Relaxed structures: amorphous SiO2/HfO2 with an oxide layer of 75% In and 25% Y

Each slab has the added oxide between SiO2 below and HfO2 above. Learned potentials melted, quenched and relaxed it. DFT then relaxed only its middle, for up to 12 steps.

A slab (Hf24In6O108Si24Y2), relaxed in r2SCAN:
164
Lattice="10.5 0 0 0 10.5 0 0 0 29" pbc="T T F"
O 4.816 9.271 5.227
O 5.303 1.534 5.354
O 7.318 10.379 5.439
O 2.946 6.941 5.45
O 1.127 8.597 5.541
O 5.71 4.229 5.654
Si 5.718 0.02 5.801
O 1.994 0.681 5.871
O 5.503 6.865 5.935
Si 4.252 7.87 5.943
O 0.053 6.23 6.018
Si 1.434 7.113 6.136
O 9.991 10.393 6.144
Si 5.011 2.874 6.236
O 3.381 3.003 6.202
O 7.854 5.862 6.153
O 0.699 2.908 6.311
O 8.59 2.023 6.428
Si 6.28 5.552 6.442
Si 1.025 9.971 6.37
Si 8.499 0.38 6.45
Si 2.096 2.129 6.627
Si 9.253 5.872 6.986
Si 9.8 2.844 7.158
O 5.594 0.103 7.424
O 3.852 8.416 7.41
O 9.397 4.352 7.524
O 5.571 2.79 7.78
O 1.685 7.072 7.756
O 1.512 9.627 7.9
O 8.112 10.235 7.894
O 6.005 5.307 8.043
O 2.183 1.842 8.231
O 9.069 6.907 8.249
Si 2.499 8.381 8.292
O 10.091 1.973 8.495
Si 6.66 10.375 8.606
Si 5.738 3.947 8.919
O 6.6 8.75 9.061
Si 0.99 1.894 9.342
In 9.036 8.497 9.408
O 4.297 4.03 9.706
O 6.415 0.792 9.847
O 2.992 8.446 9.814
O 6.863 3.749 10.084
O 1.168 3.223 10.241
O 0.936 0.62 10.311
O 5.047 6.807 10.342
Si 6.289 7.872 10.392
O 8.869 10.242 10.529
O 0.264 8.562 10.735
O 7.743 7.4 10.868
Si 3.937 7.865 10.99
Si 10.382 10.12 11.059
Si 4.043 3.453 11.205
O 4.134 1.868 11.277
O 5.299 8.904 11.333
Si 6.807 3.878 11.72
Y 5.717 0.609 11.803
Si 1.164 3.744 11.781
O 0.362 5.099 11.926
In 9.198 6.228 11.969
O 2.778 4.008 12.108
O 5.234 4.179 12.118
O 3.126 7.598 12.289
O 7.075 2.402 12.435
O 7.766 4.918 12.383
O 0.08 10.436 12.657
O 0.727 2.548 12.78
O 9.765 7.759 13.149
Y 1.504 8.545 13.387
Si 0.665 1.165 13.637
O 2.1 0.424 13.917
O 5.064 2.094 14.057
Si 6.692 2.079 14.073
O 7.119 0.535 14.172
In 4.05 4.02 14.301
Si 9.498 7.544 14.748
O 3.006 5.838 14.759
O 10.262 1.338 14.924
O 5.517 5.4 14.873
O 8.728 6.148 14.93
O 2.939 8.612 14.937
O 7.366 3.176 15.04
O 5.218 9.352 15.116
O 0.539 7.529 15.24
O 8.722 8.797 15.348
In 3.53 0.195 15.398
Hf 4.412 7.313 15.411
O 3.159 2.612 15.704
Hf 7.281 5.198 15.841
Hf 7.046 9.631 15.857
In 9.015 2.154 16.277
In 1.595 6.114 16.275
O 6.456 7.324 16.282
O 1.051 4.021 16.626
O 7.553 0.812 16.894
Si 2.517 3.386 16.972
O 8.801 4.094 16.985
O 3.437 7.334 17.201
O 3.359 4.735 17.359
O 3.552 10.473 17.499
O 6.674 5.321 17.777
O 0.104 6.117 17.817
O 6.623 9.276 17.865
O 10.367 2.007 18.006
O 0.084 9.127 18.221
O 2.442 2.466 18.287
Hf 10.285 4.128 18.414
Hf 6.679 7.338 18.4
Hf 3.433 8.803 18.77
Hf 6.926 0.575 18.921
O 5.45 2.15 18.855
O 7.976 2.254 18.995
Hf 10.488 0.372 19.084
Hf 3.389 5.782 19.112
Hf 3.691 1.281 19.171
Hf 6.874 3.832 19.157
O 8.441 7.444 19.196
Hf 10.401 7.454 19.244
O 4.85 7.43 19.275
O 2.057 7.498 19.385
O 8.738 4.655 19.65
O 1.617 4.769 19.596
O 4.959 10.146 19.644
O 1.953 10.338 19.626
O 5.028 4.7 19.7
O 8.664 10.263 19.669
O 3.418 0.927 21.249
O 6.914 0.923 21.251
O 10.418 0.922 21.255
O 3.42 6.176 21.257
O 6.916 6.173 21.26
O 10.415 6.172 21.26
O 6.917 8.896 21.45
O 10.415 8.897 21.446
O 3.413 3.65 21.452
O 6.914 3.649 21.451
O 10.419 3.646 21.451
O 3.414 8.901 21.455
Hf 1.665 4.761 21.744
Hf 5.164 4.763 21.745
Hf 8.668 4.762 21.742
Hf 1.664 10.013 21.736
Hf 5.167 10.01 21.737
Hf 8.665 10.012 21.736
Hf 3.415 2.174 22.837
Hf 6.914 2.175 22.835
Hf 10.416 2.176 22.838
Hf 3.415 7.426 22.841
Hf 6.917 7.424 22.842
Hf 10.416 7.429 22.839
O 1.673 0.88 23.21
O 5.167 0.88 23.209
O 8.659 0.884 23.207
O 1.672 6.133 23.213
O 5.166 6.13 23.219
O 8.667 6.132 23.215
O 1.664 3.32 23.27
O 5.161 3.321 23.265
O 8.667 3.323 23.262
O 1.661 8.574 23.264
O 5.167 8.57 23.263
O 8.666 8.574 23.263

A slab (Hf24In6O108Si24Y2), relaxed in r2SCAN:
164
Lattice="10.5 0 0 0 10.5 0 0 0 29" pbc="T T F"
O 3.835 1.949 5.245
O 5.42 7.312 5.244
O 4.566 9.791 5.328
O 7.179 9.641 5.406
O 4.214 4.76 5.492
O 2.009 0.063 5.679
O 0.617 8.298 5.736
O 9.753 10.49 5.737
O 2.869 7.014 5.783
Si 5.799 8.831 5.81
Si 3.579 0.453 5.888
O 0.619 5.64 5.872
Si 4.319 6.324 5.988
O 7.817 1.751 6.095
Si 3.627 3.347 6.091
Si 8.202 0.136 6.218
Si 0.658 9.84 6.234
O 2.006 3.444 6.269
Si 1.352 7.005 6.332
O 9.778 3.491 6.379
Si 0.667 4.243 6.702
Si 8.435 2.931 7.079
O 5.976 8.555 7.403
O 3.978 0.544 7.466
O 4.425 3.103 7.487
O 7.401 4.099 7.602
O 4.625 6.351 7.59
O 0.725 9.852 7.843
O 8.092 10.269 7.812
O 1.272 7.04 7.965
Si 4.677 1.736 8.325
O 0.771 4.534 8.3
O 8.822 2.155 8.446
Si 5.634 7.336 8.416
O 6.238 1.427 8.649
Si 7.788 0.97 8.861
O 6.863 6.361 8.866
Si 7.299 4.835 9.086
Si 1.328 5.873 9.086
Si 1.239 9.734 9.361
O 8.794 4.942 9.624
O 1.921 0.629 9.722
O 2.832 6.004 9.696
O 4.795 7.883 9.673
O 4.038 2.005 9.781
O 2.266 8.589 9.825
O 10.343 9.622 10.172
O 6.379 4.172 10.272
O 0.399 6.196 10.349
Si 3.339 7.453 10.284
O 8.003 0.4 10.382
Si 2.875 1.423 10.749
Si 9.5 5.626 10.906
Si 9.421 10.477 11.143
O 8.68 6.906 11.455
O 1.944 2.403 11.585
O 3.698 0.479 11.822
Si 5.88 3.9 11.812
O 9.98 1.258 11.893
O 4.29 4.278 11.908
O 9.696 4.423 11.941
O 3.522 7.405 11.864
O 6.757 8.583 12.216
O 6.228 2.354 12.277
Y 5.95 0.043 12.398
O 9.136 9.476 12.417
Si 8.227 8.047 12.509
Hf 0.314 3.018 12.702
O 1.657 4.429 13.121
O 6.699 4.589 13.083
Si 3.248 4.311 13.173
In 2.733 0.266 13.657
Hf 3.539 7.745 13.791
O 3.581 2.887 13.944
O 1.982 8.868 13.852
O 7.32 0.704 14.045
O 9.223 2.705 14.042
O 8.633 7.601 13.995
O 4.636 9.567 13.961
In 9.405 0.517 14.126
Hf 7.235 2.882 14.134
O 3.647 5.583 14.119
O 0.963 1.197 14.274
O 5.646 7.109 14.857
In 7.557 6.343 15.071
O 5.698 2.406 15.389
Si 4.105 2.476 15.423
O 3.317 1.079 15.728
O 7.777 4.432 15.805
Y 5.554 9.082 15.925
In 4.543 5.734 16.008
O 3.381 7.605 15.955
O 9.611 0.504 16.228
In 1.24 0.837 16.399
O 3.703 3.715 16.435
O 7.415 7.78 16.751
O 6.055 5.567 17.577
O 4.125 9.397 17.567
O 1.349 9.541 17.61
In 8.11 0.67 17.666
O 1.384 2.54 17.683
O 1.131 5.647 17.662
O 6.494 10.02 17.654
O 7.037 2.522 17.888
Hf 7.733 4.392 17.873
Hf 2.798 8.002 17.861
O 3.574 6.024 17.958
Hf 2.56 4.223 18.068
Si 7.917 7.735 18.286
O 8.743 6.3 18.427
O 8.995 8.877 18.671
O 9.505 3.959 18.88
O 9.571 0.893 19.058
O 4.274 1.024 19.17
Hf 0.072 5.823 19.241
Hf 5.234 9.787 19.242
O 4.168 4.031 19.329
Hf 5.131 5.984 19.341
Hf 0.253 9.638 19.297
Hf 0.273 2.408 19.375
Hf 5.579 2.442 19.384
O 6.758 7.67 19.491
O 4.139 7.856 19.516
O 1.163 7.712 19.603
O 1.421 4.246 19.83
O 6.715 4.386 19.782
O 1.426 0.742 19.88
O 6.727 0.759 19.895
O 0.286 2.505 21.448
O 5.532 2.521 21.446
O 0.29 6.008 21.449
O 5.535 6.01 21.447
O 0.283 9.514 21.442
O 5.534 9.508 21.439
O 2.811 2.515 21.646
O 8.06 2.514 21.641
O 2.814 6.012 21.642
O 8.066 6.008 21.636
O 2.811 9.513 21.634
O 8.057 9.51 21.645
Hf 1.695 0.762 21.928
Hf 6.948 0.762 21.928
Hf 1.698 4.263 21.934
Hf 6.944 4.263 21.931
Hf 1.698 7.763 21.926
Hf 6.947 7.758 21.927
Hf 4.282 2.514 23.032
Hf 9.532 2.51 23.03
Hf 4.283 6.013 23.032
Hf 9.531 6.008 23.029
Hf 4.281 9.512 23.022
Hf 9.534 9.509 23.027
O 0.325 0.757 23.402
O 5.574 0.764 23.395
O 0.325 4.258 23.404
O 5.575 4.265 23.406
O 0.325 7.765 23.396
O 5.575 7.763 23.399
O 3.134 0.761 23.453
O 8.385 0.763 23.455
O 3.134 4.266 23.463
O 8.384 4.263 23.458
O 3.135 7.766 23.453
O 8.385 7.755 23.455

A slab (Hf24In6O108Si24Y2), relaxed in r2SCAN:
164
Lattice="10.5 0 0 0 10.5 0 0 0 29" pbc="T T F"
O 3.696 0.195 5.282
O 1.957 2.213 5.319
O 0.95 10.071 5.369
O 6.264 9.827 5.482
Si 2.177 0.62 5.742
O 6.562 4.452 5.75
O 9.173 5.46 5.746
O 7.103 7.134 5.655
O 8.821 9.131 5.665
O 1.336 4.87 5.836
O 0.394 7.495 5.997
Si 5.102 0.3 6.138
O 3.919 3.954 6.094
Si 7.304 8.705 6.11
Si 2.313 3.588 6.186
Si 7.601 5.665 6.192
Si 10.387 9.056 6.153
O 5.554 1.892 6.258
Si 0.138 5.901 6.346
Si 5.445 3.518 6.552
O 2.238 0.575 7.35
O 4.855 10.169 7.622
O 2.057 3.175 7.733
O 6.982 8.707 7.723
O 10.259 9.547 7.695
O 7.612 5.646 7.815
O 0.058 5.784 7.961
O 5.776 3.847 8.142
Si 1.889 1.726 8.418
O 4.657 7.613 8.528
Si 5.565 8.991 8.488
O 0.335 1.472 8.814
Si 6.919 4.729 8.946
O 2.15 7.037 8.913
Si 10.296 10.442 9.024
Si 1.018 5.943 9.273
O 2.903 1.527 9.622
O 8.811 0.091 9.651
O 8.037 3.813 9.683
Si 3.462 7.621 9.654
O 1.922 4.716 9.934
O 6.104 5.577 10.026
O 5.659 9.521 10.028
O 0.608 9.613 10.125
O 3.03 9.01 10.363
O 0.035 6.401 10.481
O 4.001 6.82 10.933
Si 8.549 0.546 11.197
Si 2.914 1.467 11.217
Si 8.359 3.424 11.235
O 6.957 0.842 11.287
Si 5.203 5.828 11.34
Si 1.715 9.382 11.266
O 9.178 2.046 11.361
Si 2.477 4.412 11.45
Si 5.639 10.448 11.356
O 4.52 1.223 11.519
O 4.151 4.531 11.65
O 2.342 2.845 11.777
O 2.066 0.326 11.913
O 9.302 4.579 11.921
Si 10.439 5.763 11.971
O 7.037 3.558 12.127
O 8.997 10.004 12.293
O 1.427 5.223 12.398
O 6.177 6.211 12.521
O 1.278 8.436 12.469
O 5.512 9.615 12.721
In 5.25 2.9 12.896
O 9.65 6.667 13.049
In 9.957 8.695 13.454
Hf 7.724 5.522 13.69
O 6.007 1.274 14.154
O 3.743 3.232 14.207
Si 5.487 10.21 14.276
O 6.14 4.268 14.467
O 8.583 4.069 14.833
O 3.943 10.278 14.774
O 4.032 6.501 14.925
O 7.864 6.978 14.907
O 1.435 0.924 15.11
O 8.485 1.24 15.177
O 6.309 9.261 15.299
O 10.277 9.236 15.443
Hf 7.063 2.62 15.465
Hf 4.456 4.75 15.604
In 3.295 1.883 15.734
Y 2.231 9.435 15.792
Hf 10.181 0.956 16.005
In 5.186 7.703 16.18
O 2.683 3.965 16.414
O 5.268 2.646 16.552
Y 8.429 8.152 16.634
In 9.345 4.472 16.7
O 0.006 2.715 16.944
O 5.675 5.739 16.953
O 3.355 8.178 17.18
O 2.857 0.545 17.301
O 7.733 3.045 17.312
O 0.634 5.579 17.281
O 8.396 6.114 17.52
Si 1.952 4.711 17.654
O 6.559 8.074 17.94
O 9.953 0.445 17.964
O 10.013 8.115 18.232
O 6.412 0.436 18.305
O 3.135 5.649 18.305
Hf 6.569 2.336 18.767
Hf 6.55 6.009 18.786
O 1.744 3.642 18.894
Hf 10.227 2.449 18.965
O 9.571 4.282 18.981
Hf 9.983 6.23 19.139
Hf 3.096 7.668 19.101
O 5.715 4.182 19.192
Hf 3.058 0.404 19.251
O 1.777 9.283 19.309
O 4.352 9.382 19.532
Hf 6.441 9.428 19.491
Hf 10.223 9.683 19.47
O 4.519 1.907 19.75
O 8.337 1.953 19.784
In 3.686 4.069 19.753
O 4.92 6.863 19.796
O 1.213 1.322 19.855
O 8.169 6.686 19.901
O 1.325 6.79 19.864
O 8.341 9.39 19.908
O 3.046 0.227 21.453
O 6.551 0.228 21.454
O 10.049 0.227 21.455
O 3.054 5.478 21.454
O 6.555 5.477 21.45
O 10.051 5.476 21.452
O 3.054 8.006 21.648
O 6.552 8.005 21.645
O 10.054 8.005 21.648
O 3.055 2.755 21.654
O 6.556 2.756 21.651
O 10.054 2.755 21.652
Hf 1.303 1.643 21.939
Hf 4.806 1.645 21.938
Hf 8.304 1.643 21.94
Hf 1.304 6.894 21.935
Hf 4.803 6.894 21.933
Hf 8.303 6.893 21.933
Hf 3.055 4.229 23.04
Hf 6.556 4.232 23.038
Hf 10.054 4.229 23.04
Hf 3.052 9.481 23.038
Hf 6.552 9.478 23.037
Hf 10.052 9.48 23.038
O 1.301 0.275 23.412
O 4.8 0.276 23.41
O 8.302 0.276 23.415
O 1.304 5.524 23.408
O 4.806 5.526 23.407
O 8.303 5.529 23.411
O 1.303 3.083 23.468
O 4.807 3.085 23.465
O 8.305 3.086 23.465
O 1.302 8.334 23.46
O 4.803 8.334 23.461
O 8.301 8.335 23.457

A slab (Hf24In6O108Si24Y2), relaxed in r2SCAN:
164
Lattice="10.5 0 0 0 10.5 0 0 0 29" pbc="T T F"
O 8.274 3.358 5.175
O 6.327 1.685 5.256
O 5.627 4.313 5.49
O 10.084 5.055 5.584
O 4.597 10.316 5.616
O 1.891 0.118 5.715
Si 6.782 3.162 5.746
O 0.167 2.249 5.889
Si 9.652 3.538 6.03
O 1.067 7.062 6.037
O 9.786 10.264 6.016
O 9.02 7.674 6.056
O 7.184 9.766 6.118
Si 5.993 0.391 6.184
O 3.303 5.57 6.331
O 3.271 8.268 6.256
Si 3.222 9.884 6.336
Si 0.534 0.724 6.418
Si 10.114 6.482 6.394
Si 8.67 9.215 6.546
Si 2.508 6.942 6.748
Si 4.653 4.762 6.756
O 6.888 3.154 7.375
O 4.352 3.371 7.592
O 9.363 3.619 7.614
O 5.704 0.952 7.708
O 5.41 5.811 7.721
O 3.261 10.345 7.888
O 0.81 0.624 8.048
O 9.987 6.098 7.986
Si 5.638 2.513 8.181
O 8.748 9.251 8.168
O 2.224 7.022 8.341
Si 9.175 4.836 8.652
O 6.569 7.898 8.666
Si 2.168 0.381 8.938
O 7.698 5.417 8.916
Si 6.348 6.304 8.921
Si 7.802 8.759 9.428
O 5.933 2.574 9.727
Si 2.296 7.883 9.683
O 1.886 9.419 9.758
O 2.77 1.487 9.91
O 9.82 4.653 10.099
O 5.449 5.94 10.237
O 8.825 7.786 10.308
O 3.419 4.001 10.439
O 7.169 9.777 10.476
O 0.761 2.732 10.696
Si 2.394 2.768 10.884
O 2.888 7.12 10.868
O 8.323 2.75 10.961
Si 6.699 2.599 11.164
Si 9.82 3.44 11.164
Si 4.658 4.88 11.165
Si 9.523 8.283 11.684
O 9.83 9.89 11.713
O 5.845 3.883 11.808
O 6.253 1.451 12.153
O 0.395 7.582 12.175
O 2.677 2.571 12.466
In 6.955 10.065 12.541
O 4.086 5.394 12.571
O 10.02 3.825 12.687
O 8.369 8.121 12.926
Y 2.411 6.791 13.002
In 0.811 9.823 13.11
O 2.72 9.063 13.164
O 5.359 9.278 13.544
In 0.973 3.052 13.846
Y 4.393 3.36 13.766
O 7.951 0.589 14.245
O 1.021 0.987 14.247
O 1.9 5.015 14.158
Si 3.962 9.134 14.281
Si 8.935 7.78 14.457
O 9.464 6.278 14.599
O 10.151 8.886 14.761
O 5.869 2.394 14.883
O 8.359 3.214 14.862
Si 7.379 1.937 15.031
O 3.702 7.711 15.074
O 2.778 2.707 15.367
O 3.594 10.279 15.39
O 4.374 4.85 15.522
O 7.794 8.194 15.54
Hf 9.064 4.77 15.839
In 9.084 10.352 15.923
Hf 2.143 0.933 16.015
O 0.395 3.853 15.957
O 7.108 5.516 16.006
Hf 2.308 4.722 16.076
Si 5.621 5.162 16.473
O 7.628 1.411 16.604
O 0.094 1.085 16.66
O 2.068 6.412 17.206
In 3.703 7.93 17.234
O 5.33 6.521 17.341
O 9.219 6.329 17.426
Hf 7.289 7.561 17.44
O 1.932 9.143 17.606
O 5.663 4.094 17.708
O 5.732 8.933 17.704
O 9.021 9.069 17.688
O 8.963 3.67 17.803
O 1.989 3.912 17.936
In 0.35 7.689 17.903
O 2.254 1.352 18.009
Hf 0.399 2.613 18.084
Hf 6.898 2.456 18.246
O 5.271 1.394 18.454
O 7.273 6.304 19.107
Hf 9.038 5.142 19.293
O 3.74 6.549 19.319
Hf 5.683 10.195 19.302
Hf 1.93 10.346 19.297
O 7.616 1.015 19.374
O 0.106 1.052 19.372
Hf 2.153 5.28 19.399
Hf 5.373 5.33 19.425
Hf 9.072 10.188 19.444
O 0.331 6.266 19.455
O 3.784 9.531 19.741
O 0.204 3.769 19.816
O 7.242 3.821 19.83
O 0.349 9.036 19.798
O 3.849 4.043 19.9
O 7.364 9.009 19.852
O 2.057 5.033 21.48
O 5.558 5.037 21.481
O 9.049 5.037 21.482
O 2.056 10.282 21.475
O 5.557 10.285 21.477
O 9.048 10.286 21.477
O 2.06 2.507 21.671
O 5.561 2.509 21.677
O 9.059 2.51 21.674
O 2.059 7.756 21.673
O 5.559 7.758 21.677
O 9.058 7.759 21.675
Hf 0.31 3.622 21.963
Hf 3.81 3.622 21.962
Hf 7.309 3.627 21.965
Hf 0.309 8.87 21.959
Hf 3.811 8.871 21.96
Hf 7.308 8.876 21.963
Hf 2.059 1.034 23.058
Hf 5.56 1.036 23.062
Hf 9.058 1.037 23.061
Hf 2.059 6.285 23.063
Hf 5.56 6.286 23.067
Hf 9.058 6.287 23.066
O 0.308 4.991 23.434
O 3.809 4.991 23.436
O 7.307 4.993 23.444
O 0.307 10.241 23.428
O 3.808 10.24 23.431
O 7.307 10.242 23.438
O 0.311 2.182 23.488
O 3.809 2.181 23.488
O 7.31 2.184 23.489
O 0.31 7.433 23.488
O 3.808 7.433 23.49
O 7.31 7.435 23.491

A slab (Hf24In6O108Si24Y2), relaxed in r2SCAN:
164
Lattice="10.5 0 0 0 10.5 0 0 0 29" pbc="T T F"
O 10.432 10.447 5.045
O 2.629 0.649 5.146
O 0.204 5.222 5.143
O 7.85 9.579 5.168
O 0.784 2.546 5.323
O 2.8 4.302 5.263
O 8.093 5.905 5.334
O 5.471 4.987 5.375
O 6.049 7.687 5.527
O 9.876 7.841 5.497
O 5.212 10.276 5.542
Si 1.084 0.961 5.627
Si 1.238 4.073 5.724
Si 9.383 9.387 5.738
Si 6.55 6.152 5.841
Si 9.622 6.257 5.843
O 4.524 2.376 5.858
Si 6.425 9.243 5.926
Si 4.026 0.804 6.014
Si 4.257 4.004 5.958
O 1.032 0.646 7.214
O 1.184 4.244 7.336
O 9.28 9.691 7.343
O 6.723 6.075 7.436
O 3.598 0.367 7.548
O 4.113 4.438 7.515
O 9.85 6.064 7.462
O 6.734 9.429 7.528
Si 2.177 0.593 8.336
Si 8.024 10.09 8.292
O 7.815 1.216 8.382
Si 0.467 5.274 8.356
O 5.628 2.714 8.662
O 1.458 6.502 8.824
Si 4.792 4.071 8.934
Si 6.63 6.428 9.04
O 1.884 9.49 9.015
Si 6.818 1.988 9.398
O 10.278 4.298 9.429
O 2.135 1.73 9.455
O 5.793 5.148 9.598
O 8.158 6.606 9.617
O 5.635 7.651 9.566
Si 1.597 7.969 9.636
O 8.152 9.621 9.851
O 3.65 3.807 10.026
O 7.531 3.102 10.323
O 0.039 8.002 10.265
O 6.284 0.848 10.431
O 3.009 7.555 10.483
Si 2.64 2.724 10.656
Si 9.302 7.03 10.766
Si 4.566 8.027 10.77
Si 10.483 4.293 11.037
O 4.478 9.564 11.133
Si 7.466 10.447 11.088
O 1.427 3.614 11.285
O 10.179 5.816 11.427
O 8.439 1.101 11.755
Si 8.042 2.735 11.814
O 3.251 1.951 11.918
O 9.485 3.406 11.905
O 8.289 7.414 11.967
O 5.457 7.282 12.154
O 6.939 9.517 12.258
O 0.141 9.889 12.416
Si 6.961 7.955 12.704
In 3.887 10.467 12.825
O 7.106 3.072 13.043
O 2.707 4.924 13.524
O 2.445 8.777 13.535
In 9.802 0.845 13.634
In 4.624 5.596 13.611
Si 0.827 9.019 13.59
In 2.332 2.746 13.797
O 0.168 7.545 13.893
O 0.265 2.548 14.145
O 7.22 7.831 14.28
O 2.918 0.843 14.357
O 7.914 0.945 14.538
O 5.259 9.908 14.491
O 6.186 5.154 14.818
In 1.767 6.396 14.858
O 0.467 10.004 14.888
O 4.81 2.936 15.021
Hf 6.854 2.709 15.057
O 3.989 6.905 15.171
In 9.066 7.03 15.369
Y 3.294 9.461 15.635
Hf 6.935 9.918 15.577
O 0.027 5.527 15.687
O 2.279 3.361 15.886
O 8.798 9.028 16.126
Y 10.487 3.364 16.181
O 8.166 3.583 16.185
Si 3.833 3.16 16.307
O 1.634 8.011 16.316
Hf 5.616 6.379 16.384
O 6.563 1.093 16.732
O 7.71 6.168 16.781
O 6.139 8.407 16.775
Hf 0.075 9.755 16.898
O 2.035 0.016 17.147
O 10.122 1.26 17.068
O 4.26 4.577 17.057
O 4.045 1.862 17.24
O 3.775 8.284 17.665
O 10.46 7.723 18.047
Hf 8.048 4.676 18.107
Hf 2.044 7.758 18.345
O 9.701 3.625 18.357
O 5.457 6.363 18.448
O 6.337 3.744 18.46
Hf 2.963 0.884 18.705
Hf 6.038 1.673 18.694
Hf 5.491 8.461 18.707
O 9.799 10.023 18.891
O 4.858 10.419 18.871
Hf 9.889 1.609 19.02
Hf 4.385 4.663 19.164
O 2.603 6.029 19.195
O 1.532 2.182 19.305
O 7.362 9.165 19.335
O 7.91 1.677 19.393
Hf 9.148 8.133 19.413
O 2.038 9.539 19.43
O 4.237 2.654 19.546
O 8.187 6.261 19.585
O 5.628 7.985 20.771
O 5.591 4.861 20.859
O 0.316 7.801 20.853
O 0.375 0.815 20.989
O 0.613 4.445 21.049
O 2.996 7.921 21.045
O 5.808 0.956 21.102
O 3.073 4.459 21.104
O 3.013 0.803 21.19
Hf 2.173 2.667 21.331
Hf 6.999 9.616 21.337
O 8.268 4.16 21.394
Hf 1.966 6.122 21.35
Hf 1.884 9.618 21.414
Hf 7.209 5.986 21.521
O 8.244 8.012 21.565
O 8.319 0.527 21.99
Hf 7.12 2.465 22.48
Hf 4.483 7.894 22.459
Hf 9.847 4.345 22.578
Hf 4.602 4.595 22.613
Hf 9.905 7.687 22.616
Hf 4.535 0.708 22.711
Hf 10.08 1.008 22.711
O 3.759 2.672 22.782
O 0.843 2.671 22.857
O 0.653 6.097 22.919
O 3.339 6.212 22.948
O 5.831 6.424 22.895
O 5.778 9.431 22.907
O 8.713 6.037 23.038
O 3.228 9.555 23.02
O 0.251 9.582 23.064
O 8.93 2.617 23.419
O 6.291 3.95 23.399
O 6.06 1.398 23.719

A slab (Hf24In6O108Si24Y2), relaxed in r2SCAN:
164
Lattice="10.5 0 0 0 10.5 0 0 0 29" pbc="T T F"
O 8.019 7.15 5.308
O 6.321 9.27 5.413
O 5.318 6.712 5.56
O 4.869 4.063 5.701
O 8.17 0.663 5.763
O 5.598 1.404 5.935
Si 6.573 7.713 5.886
O 0.346 6.641 5.955
O 3.066 2.214 6.113
Si 6.651 0.181 6.2
O 2.818 5.676 6.207
Si 4.449 5.534 6.301
Si 9.285 6.987 6.347
O 0.367 1.914 6.351
Si 4.62 2.615 6.433
O 8.524 3.012 6.532
Si 9.27 1.555 6.628
O 1.88 10.378 6.678
Si 1.857 1.486 6.91
Si 1.638 6.504 6.957
O 9.398 8.479 6.999
O 8.886 5.684 7.229
O 2.342 7.92 7.277
O 6.735 7.722 7.506
Si 8.494 4.187 7.645
O 6.513 10.289 7.798
O 4.791 5.529 7.896
Si 1.972 9.331 7.912
O 9.37 0.597 7.952
O 4.869 2.918 8.035
O 7.057 4.287 8.345
Si 9.541 9.507 8.255
O 1.124 5.967 8.424
O 2.27 1.735 8.498
Si 6.81 8.898 8.616
O 9.59 3.572 8.673
Si 5.484 4.293 8.69
O 0.569 9.319 8.748
O 3.149 9.835 8.904
O 8.33 9.07 9.186
Si 3.225 0.847 9.402
O 6.003 8.572 9.976
Si 0.789 6.193 10.059
O 5.162 4.4 10.226
Si 9.897 3.582 10.268
O 10.2 5.119 10.546
O 4.129 1.208 10.563
O 0.046 7.536 10.611
O 0.746 2.761 10.725
O 2.22 5.882 10.761
O 8.594 3.128 11.063
O 6.752 1.368 11.375
O 6.323 6.414 11.531
Si 6.559 8.015 11.46
O 8.116 8.357 11.646
Si 5.536 5.006 11.682
Si 9.674 7.913 12.005
Si 7.469 2.607 12.107
In 5.239 0.381 12.152
Si 1.252 2.747 12.298
Si 2.56 5.604 12.346
O 6.423 3.861 12.399
O 4.161 5.259 12.471
O 5.617 8.834 12.524
O 2.465 1.689 12.562
O 10.489 9.151 12.69
O 1.785 4.215 12.802
O 9.564 6.668 12.996
O 0.07 2.288 13.226
O 2.115 6.818 13.218
O 8.049 2.123 13.519
O 4.083 0.206 13.818
In 9.954 0.481 13.982
Si 2.668 1.014 14.063
In 1.263 8.287 14.339
O 1.526 10.421 14.419
In 4.926 8.899 14.733
In 8.822 6.337 14.871
O 8.969 9.467 14.865
O 7.235 4.886 15.021
O 10.037 4.542 15.114
O 2.791 2.146 15.209
Hf 8.506 3.177 15.23
O 7.05 7.578 15.345
O 6.427 10.088 15.33
O 3.202 8.136 15.361
In 1.551 4.09 15.475
O 3.502 4.927 15.491
O 9.842 1.737 15.72
Si 7.655 9.101 15.663
O 6.552 2.54 15.768
Hf 5.405 4.267 15.765
O 10.496 7.392 15.783
Y 3.317 6.765 17.092
O 1.34 3.057 17.345
O 8.507 3.295 17.341
O 5.411 5.623 17.291
O 7.945 8.791 17.259
O 4.833 3.188 17.4
O 1.409 5.549 17.373
O 1.229 0.439 17.539
O 5.079 0.562 17.568
Y 3.124 1.672 17.561
O 8.554 6.096 17.609
O 8.353 0.762 17.681
Hf 10.166 1.81 17.747
Hf 6.648 1.886 17.721
O 4.93 8.197 17.74
Hf 0.005 7.007 17.774
Hf 6.743 7.154 17.928
O 1.808 8.069 18.077
Hf 8.503 4.502 19.013
O 10.005 8.549 19
Hf 1.488 4.323 19.053
Hf 4.885 4.389 19.099
Hf 1.286 9.7 19.065
Hf 5.093 9.733 19.055
Hf 8.391 9.793 19.071
O 6.717 3.301 19.18
O 3.171 3.157 19.289
O 10.181 3.262 19.261
O 3.193 0.074 19.42
O 3.304 5.738 19.388
O 6.799 8.495 19.448
O 10.148 0.535 19.54
O 6.658 0.551 19.547
O 6.7 5.806 19.519
O 10.305 5.774 19.505
O 1.456 4.595 21.188
O 4.952 4.596 21.19
O 8.461 4.599 21.19
O 1.452 9.846 21.182
O 4.962 9.847 21.183
O 8.456 9.848 21.183
O 1.46 1.874 21.371
O 4.955 1.875 21.376
O 8.457 1.874 21.376
O 1.457 7.12 21.38
O 4.957 7.122 21.378
O 8.455 7.123 21.378
Hf 3.206 0.757 21.661
Hf 6.706 0.757 21.664
Hf 10.208 0.755 21.663
Hf 3.206 6.003 21.673
Hf 6.705 6.007 21.67
Hf 10.206 6.004 21.673
Hf 1.459 3.339 22.769
Hf 4.955 3.339 22.771
Hf 8.459 3.339 22.769
Hf 1.456 8.59 22.767
Hf 4.957 8.591 22.767
Hf 8.456 8.594 22.768
O 3.202 4.63 23.146
O 6.707 4.633 23.141
O 10.211 4.632 23.147
O 3.204 9.88 23.13
O 6.708 9.886 23.139
O 10.206 9.884 23.138
O 3.206 2.187 23.196
O 6.706 2.193 23.192
O 10.21 2.19 23.189
O 3.209 7.44 23.199
O 6.705 7.443 23.196
O 10.204 7.442 23.195
